Relaxed structures from a DFT study of interstitial O near the interface of amorphous HfO2 on amorphous InGaZn4O7

They can include metastable forms and reference structures, such as a clean host or a free molecule. Learned potentials proposed many of the starting structures, and made any amorphous part.

A periodic cell (Ga22Hf80In22O315Zn88, charge -2), relaxed in HSE06:
527
Lattice="11 11 0 -11 11 0 0 0 26.5684" pbc="T T T"
O -6.606 8.59 0.097
O 4.396 8.587 0.122
O -0.069 7.101 0.548
O -0.039 18.102 0.538
O 2.94 17.473 0.629
O 2.941 6.46 0.654
In 1.468 2.51 0.835
In 1.488 13.505 0.823
O -4.239 8.944 0.911
O 6.769 8.94 0.92
O -1.292 9.486 0.882
O -1.282 20.477 0.895
Zn 0.152 10.776 1.041
Zn 0.149 21.78 1.036
Zn -3.662 7.083 1.081
Zn -3.653 18.076 1.102
O -4.833 5.526 1.302
O -4.84 16.526 1.325
Zn -8.139 8.355 1.408
Zn 2.86 8.353 1.429
O -9.134 9.955 1.436
Zn -5.104 12.765 1.41
Zn 5.922 12.755 1.408
O 1.288 15.462 1.425
O 1.275 4.466 1.459
O 1.858 9.949 1.474
O 5.168 10.946 1.515
O -5.844 10.953 1.489
In -3.032 10.486 1.558
In 7.986 10.474 1.58
Zn 4.423 17.034 1.941
O -0.129 1.572 2.018
Zn 4.417 6.024 1.976
O -0.129 12.576 2.002
Zn 3.325 11.042 2.148
Zn -7.684 11.059 2.131
Zn -0.841 7.911 2.178
Zn -0.835 18.897 2.173
O -3.177 12.412 2.263
O 7.835 12.397 2.29
O 2.639 12.848 2.435
Zn -5.488 9.137 2.489
Zn 5.534 9.122 2.506
O -8.375 12.862 2.458
O -5.593 14.187 2.601
O 5.438 14.178 2.593
O -2.101 4.098 2.687
Zn -4.081 4.355 2.69
Ga -1.698 13.343 2.747
O -2.118 15.102 2.685
Zn -4.095 15.345 2.71
Ga -1.693 2.337 2.768
O -2.577 7.217 2.772
O -2.571 18.223 2.779
O -6.796 7.797 2.866
O 4.214 7.797 2.883
Zn 1.476 5.164 3.201
Zn 1.491 16.162 3.167
O 3.477 16.379 3.547
O 3.457 5.402 3.609
O -3.972 9.942 3.568
O 7.039 9.934 3.581
O 0.12 17.489 3.642
Zn 0.988 1.837 3.708
O 0.11 6.492 3.669
Zn 0.991 12.811 3.689
In -7.264 14.193 3.733
In 3.75 14.188 3.701
O -0.763 9.154 3.93
O -0.744 20.159 3.926
O -7.028 10.591 3.995
O 3.966 10.569 4.014
In -1.961 5.684 4.119
In -1.972 16.691 4.117
O 1.725 3.519 4.427
Zn -2.815 8.637 4.391
Zn -5.233 11.199 4.423
Zn 5.766 11.191 4.414
O 1.726 14.496 4.375
O -1.035 1.863 4.507
Zn 8.223 8.683 4.456
O -1.059 12.859 4.484
O -3.909 4.864 4.614
Ga 3.599 7.028 4.619
O 2.17 8.343 4.592
O -3.923 15.865 4.631
Ga 3.575 18 4.599
O 2.18 19.373 4.581
Zn -0.899 10.93 4.726
Ga 0.385 7.94 4.787
Zn 10.146 10.927 4.755
Ga 0.406 18.934 4.758
O 5.014 13.051 5.029
O -9.724 11.315 5.1
O 1.258 11.286 5.078
O -5.995 13.064 5.057
Ga -8.264 10.041 5.167
Ga 2.723 10.02 5.176
Zn 6.382 14.332 5.476
Zn -4.648 14.357 5.514
O -2.735 7.186 5.66
O -5.969 7.378 5.682
O 5.035 7.38 5.713
O -2.727 18.182 5.665
Zn 1.005 15.651 5.823
O -0.984 15.941 5.842
Zn 1.035 4.689 5.898
O -0.973 4.954 5.86
O 2.359 17.051 6.038
Zn -1.439 3.05 6.102
Zn -4.497 6.131 6.062
O -2.13 10.436 6.132
O 8.899 10.377 6.128
Zn -1.46 14.039 6.081
Zn -4.49 17.139 6.09
O 2.372 6.089 6.23
O -5.017 10.833 6.413
O 5.998 10.827 6.406
Ga 1.182 1.369 6.647
O 0.065 7.936 6.592
Ga 1.184 12.329 6.632
O 0.092 18.922 6.568
O 7.769 13.398 6.715
Zn -5.703 8.949 6.803
Zn 5.305 8.947 6.843
Zn -6.333 12.319 6.8
Zn 4.681 12.314 6.774
O -3.248 13.413 6.756
O 5.337 15.473 6.839
O 0.469 3.017 6.922
O -7.718 9.546 6.891
O 3.265 9.486 6.896
Ga 7.683 11.488 6.94
O 0.45 13.973 6.874
O -5.665 15.498 6.899
Ga -3.349 11.504 6.983
In -1.567 6.564 7.323
Zn 3.666 16.298 7.312
In -1.563 17.58 7.324
Zn -0.852 9.572 7.359
O 2.853 12.107 7.372
O -8.162 12.16 7.418
Zn -0.779 20.571 7.424
Zn 3.7 5.331 7.479
Zn 1.926 18.706 7.484
Zn 2.005 7.689 7.556
O 0.059 0.358 7.694
O 0.105 11.293 7.703
O -3.427 5.573 7.972
O -3.411 16.557 7.98
O 6.269 8.358 8.446
In 6.515 14.714 8.438
O -4.833 8.353 8.498
Ga -8.348 10.516 8.502
Ga 2.672 10.471 8.493
O 5.235 13.027 8.515
O -5.776 13.051 8.529
In -4.443 14.696 8.453
O 3.367 17.85 8.519
Zn 0.624 3.902 8.724
O -0.34 5.585 8.72
O -1.689 8.411 8.736
Zn 0.612 14.888 8.661
O -0.362 16.555 8.694
O 3.496 6.901 8.772
O -3.354 11.253 8.793
O 7.701 11.269 8.753
O 2.574 15.14 8.808
O -1.607 19.382 8.758
O 1.405 20.178 8.802
O 2.585 4.171 8.942
O 1.453 9.114 8.866
Zn 3.319 13.386 9.201
Zn -7.698 13.379 9.257
Ga 0.234 0.951 9.438
Zn -6.593 8.317 9.446
Ga 0.252 11.945 9.428
In -4.271 6.51 9.633
O -6.835 10.287 9.645
O 4.189 10.277 9.639
Zn 5.768 11.511 9.597
In -4.273 17.526 9.613
Zn 4.562 8.341 9.71
Zn -5.285 11.558 9.65
O -0.358 2.613 9.81
In 7.754 9.363 9.832
O 2.056 11.824 9.803
O -0.31 13.613 9.792
In -3.338 9.365 9.903
O -8.973 11.823 9.853
O 5.306 15.969 9.988
O -5.648 15.958 10.067
In -0.139 8.951 10.234
In 3.201 16.604 10.265
In 3.291 5.586 10.434
O -0.893 10.918 10.362
O 10.128 10.894 10.389
Zn 8.25 12.432 10.415
O -3.643 14.143 10.417
O 7.34 14.191 10.401
Ga -0.718 16.965 10.426
In 0.021 19.982 10.388
Ga -0.701 5.941 10.465
Zn -2.767 12.359 10.475
O -2.565 17.132 10.845
O -2.531 6.105 10.856
O 0.548 7.166 11.004
O 6.257 8.08 10.958
O 0.6 18.105 10.967
O -7.224 7.489 11.076
O -4.541 7.962 11.085
O 6.957 11.037 11.101
O -6.916 13.103 11.072
O 4.046 13.19 11.05
O -4.135 11.014 11.152
Zn -5.438 14.385 11.379
Zn 5.538 14.463 11.371
O -1.963 8.916 11.52
O -1.979 19.885 11.505
Zn -2.54 4.297 11.644
O 3.737 7.389 11.555
In -7.617 10.934 11.62
In 3.328 11.114 11.559
Zn -2.559 15.303 11.626
O -0.497 4.581 11.712
Zn -0.227 13.666 11.748
O -0.559 15.595 11.683
Zn -0.22 2.642 11.772
O -9.384 9.807 11.967
O 1.593 9.978 11.979
O 2.405 15.8 12.039
Zn 2.015 8.108 12.085
O 2.454 4.725 12.161
Zn 9.398 10.682 12.23
Zn 2.187 18.905 12.219
Zn -1.463 10.665 12.259
O -1.891 12.624 12.297
O 9.072 12.675 12.287
Zn -8.222 13.691 12.418
Zn 2.75 13.858 12.393
Zn -2.818 7.445 12.494
Ga -5.919 7.874 12.48
Zn -2.784 18.425 12.484
Ga 5.155 8.07 12.598
O 4.733 9.882 12.614
O -6.259 9.685 12.765
Zn 6.401 10.875 12.946
O 1.051 1.875 12.969
Zn -4.604 10.754 13.021
O 1.049 12.965 12.97
Zn 0.604 16.477 13.011
Zn 0.604 5.499 13.072
O -5.824 14.996 13.213
O 5.187 15.068 13.204
O 6.481 7.024 13.409
O -7.197 11.942 13.489
O 3.691 12.066 13.488
O -2.8 15.116 13.55
O -2.807 4.167 13.563
O -4.532 7.129 13.557
O 3.697 18.162 13.566
O 1.454 7.189 13.686
Zn -9.952 10.865 13.708
Zn 1.1 10.957 13.727
O 1.189 18.177 13.729
Zn 3.518 4.972 13.816
O -1.462 6.689 13.827
O -4.399 12.617 13.84
O 6.543 12.676 13.813
Zn 3.529 16.235 13.77
O -0.741 10.03 13.918
Ga -2.683 13.293 13.879
Ga 8.265 13.343 13.869
O -1.606 17.71 13.888
O -0.832 21.053 13.878
Zn -4.495 5.188 14.005
Zn -4.482 16.104 13.973
Zn -0.274 8.137 14.287
O 7.146 9.614 14.261
Zn -0.379 19.162 14.285
O 2.965 3.148 14.437
O -3.776 9.641 14.404
O 2.956 14.362 14.384
O -0.038 4.316 14.631
O 4.5 8.176 14.594
Zn 4.088 10.365 14.593
O -0.064 15.328 14.618
Hf -6.139 13.219 14.715
Hf 4.804 13.337 14.685
Zn -6.876 10.269 14.758
O -8.791 9.787 14.918
O 2.239 9.777 14.91
Hf 1.118 2.698 15
Hf 1.158 13.777 14.997
O -1.612 12.597 15.197
O 9.3 12.576 15.173
Hf -1.695 5.32 15.343
Hf -1.723 16.301 15.317
Hf 2.558 18.732 15.316
Hf 2.585 7.743 15.365
Hf -2.157 10.37 15.433
Hf 8.708 10.381 15.364
O 3.065 5.771 15.506
Hf 6.5 7.859 15.495
O -3.671 5.955 15.647
Hf -4.379 7.922 15.621
O -6.429 8.471 15.628
O -10.062 11.874 15.598
O 1.044 11.917 15.589
O -3.751 16.911 15.619
O 2.884 16.802 15.731
O 4.765 11.752 16.012
O 0.66 7.928 16.078
O -2.364 8.36 16.102
O -6.129 11.715 16.075
O -5.919 14.795 16.064
O 5.087 14.83 16.079
O 0.569 19.041 16.09
O -2.571 19.385 16.092
O -2.781 3.813 16.234
O -2.807 14.802 16.23
O 7.515 11.521 16.539
O -3.346 11.523 16.602
O -0.832 21.06 16.641
O -0.654 10.041 16.681
O 1.82 3.316 16.82
O 1.841 14.316 16.839
O 5.822 9.135 16.941
Hf -9.742 10.25 16.865
Hf 1.385 10.313 16.862
O 5.388 6.592 17.01
O -5.55 6.503 17.082
O -1.201 17.054 17.12
Hf 3.371 4.629 17.187
O -1.145 6.035 17.151
O 2.927 8.745 17.151
Hf -2.211 13.149 17.237
Hf 8.742 13.114 17.213
O -8.317 8.723 17.309
O -4.705 9.118 17.305
Hf 3.36 15.685 17.284
Hf -4.409 4.758 17.376
Hf -4.397 15.729 17.379
Hf -0.954 19.064 17.414
Hf -0.79 8.032 17.488
Hf 5.835 11.092 17.648
Hf -5.038 11.096 17.717
Hf -6.506 8.066 17.944
O -0.748 3.529 18.07
O -9.105 11.683 18.081
O 1.993 11.723 18.089
O -0.721 14.549 18.071
Hf 4.48 7.932 18.175
O -0.873 1.063 18.314
O -0.825 12.062 18.331
O -3.729 13.87 18.341
O 7.263 13.864 18.334
O 2.996 6.234 18.376
Hf 0.892 2.294 18.52
Hf 0.934 13.312 18.516
O -6.102 15.27 18.523
O 3.033 17.252 18.535
O 0.499 9.344 18.616
O 4.935 15.254 18.569
O 0.211 20.402 18.651
O -3.301 5.873 18.776
O -6.386 9.974 18.838
O -3.316 16.818 18.763
O -2.132 8.668 18.947
O -2.306 19.645 18.901
O 4.735 9.878 18.956
O 7.472 11.259 19.002
O -3.489 11.293 19.088
O 2.335 3.799 19.206
Hf -1.43 5.117 19.198
O -5.865 12.512 19.248
O 5.096 12.483 19.215
O 2.342 14.803 19.228
Hf -1.422 16.134 19.199
O 0.304 6.828 19.331
O 0.29 17.832 19.353
Hf 9.342 10.584 19.546
Hf -1.634 10.627 19.588
O 5.621 7.42 19.843
O -5.428 7.521 19.766
Hf 1.847 5.662 20.111
Hf -6.801 14.213 20.102
Hf 4.205 14.223 20.119
Hf 1.842 16.68 20.148
Hf -3.366 7.659 20.191
Hf 7.654 7.659 20.291
Hf 7.211 12.97 20.289
Hf 1.025 19.76 20.349
O -2.356 3.634 20.388
Hf 1.093 8.767 20.393
Hf -3.786 12.997 20.363
O -2.333 14.632 20.394
O 0.623 1.994 20.524
Hf -6.666 10.947 20.521
O 0.662 12.986 20.52
O -8.625 10.287 20.571
O 2.414 10.305 20.596
Hf 4.371 10.959 20.558
O -0.06 4.669 20.739
O 2.741 7.551 20.685
O -0.055 15.655 20.74
O 8.973 12.109 20.83
O -2.03 6.412 20.936
O -1.998 12.128 20.883
O -2.018 17.386 20.95
O 2.612 18.551 20.889
O -0.119 10.322 21.044
O -0.142 21.327 21.045
O -5.105 14.428 21.126
O 5.912 14.372 21.134
O 3.56 4.964 21.215
O -7.674 12.637 21.166
O 3.356 12.647 21.2
O 3.571 15.963 21.246
O -2.662 9.521 21.283
O 8.354 9.495 21.286
O -4.863 11.501 21.429
O 6.172 11.5 21.428
Hf -1.006 2.721 21.572
Hf -6.302 7.335 21.607
Hf -0.946 13.743 21.552
Hf 4.693 7.373 21.685
O -6.287 9.411 21.838
Hf -9.431 11.701 21.834
O 4.727 9.429 21.896
Hf 1.6 11.716 21.858
O -0.044 18.953 22.042
O -4.288 7.949 22.099
O -0.043 7.961 22.069
O 6.716 7.965 22.164
O 1.396 5.909 22.329
O 1.371 16.838 22.376
Hf -0.799 5.887 22.457
Hf -0.792 16.886 22.498
O -5.213 5.854 22.603
O 5.744 5.879 22.66
Hf -4.396 9.993 22.654
Hf 6.62 10.017 22.698
O -3.203 13.504 22.673
O 7.878 13.513 22.692
Hf -1.123 9.841 22.834
O -0.166 1.139 22.944
O 1.698 14.158 22.926
Hf -1.087 20.833 22.85
O 1.733 3.214 22.952
O -9.456 9.73 23.005
O 1.623 9.694 23.013
O -0.154 12.12 22.95
Hf 6.548 15.039 22.978
Hf -4.474 15.059 22.995
O -0.694 3.925 23.196
Hf 2.936 4.646 23.15
O -0.72 14.917 23.201
Hf 2.917 15.588 23.162
O -2.715 5.457 23.448
O 3.57 7.269 23.379
O 3.631 18.25 23.361
Hf 1.615 18.686 23.353
Hf 1.537 7.683 23.46
O -2.732 16.463 23.461
O -2.731 10.848 23.556
O 8.298 10.848 23.565
O 4.62 14.448 23.633
O -6.389 14.47 23.641
O -2.157 8.232 23.757
O 2.398 11.941 23.786
O -8.64 11.96 23.78
O -2.132 19.219 23.766
Hf -3.897 7.058 24.048
Hf -3.886 18.067 24.101
O -5.288 11.595 24.242
O 5.738 11.582 24.241
Hf 0.532 2.451 24.484
O -0.039 6.706 24.486
O -4.927 8.878 24.463
O 6.086 8.883 24.5
Hf 0.508 13.434 24.491
O 0.007 17.73 24.46
Hf -3.266 12.471 24.627
Hf 7.77 12.475 24.647
O -0.231 9.656 24.738
Hf -6.948 12.854 24.849
O -0.254 20.699 24.782
Zn -1.864 4.117 24.882
O 2.452 5.659 24.862
Hf 4.074 12.842 24.853
Zn -1.879 15.104 24.9
O 2.494 16.629 24.858
Hf -9.181 10.405 24.996
Hf 1.839 10.402 24.999
O -3.832 14.548 24.982
O 7.176 14.538 24.975
O -1.455 2.082 25.118
O -1.478 13.072 25.104
O -5.39 6.091 25.226
O 2.16 19.386 25.202
O 5.601 6.104 25.263
O 2.142 8.387 25.284
Hf -7.085 7.129 25.442
Hf 3.901 7.132 25.473
O 2.386 13.887 25.549
O 2.387 2.897 25.577
Hf -1.159 8.079 25.629
Hf -1.124 19.078 25.626
O -0.017 4.094 25.733
O -7.345 10.998 25.746
O -0.022 15.095 25.715
O 3.67 10.992 25.765
O -2.822 6.996 25.885
O -2.799 18.001 25.91
Hf -5.446 10.158 26.032
O 0.819 11.866 26.04
O 0.822 0.879 26.05
Hf 5.567 10.155 26.064
Zn 5.9 15.377 26.25
O -3.725 11.353 26.297
O 7.284 11.364 26.321
Zn -5.108 15.379 26.269
Hf 1.075 5.634 26.393
O -5.92 13.59 26.382
O 5.086 13.585 26.386
Hf 1.093 16.635 26.362
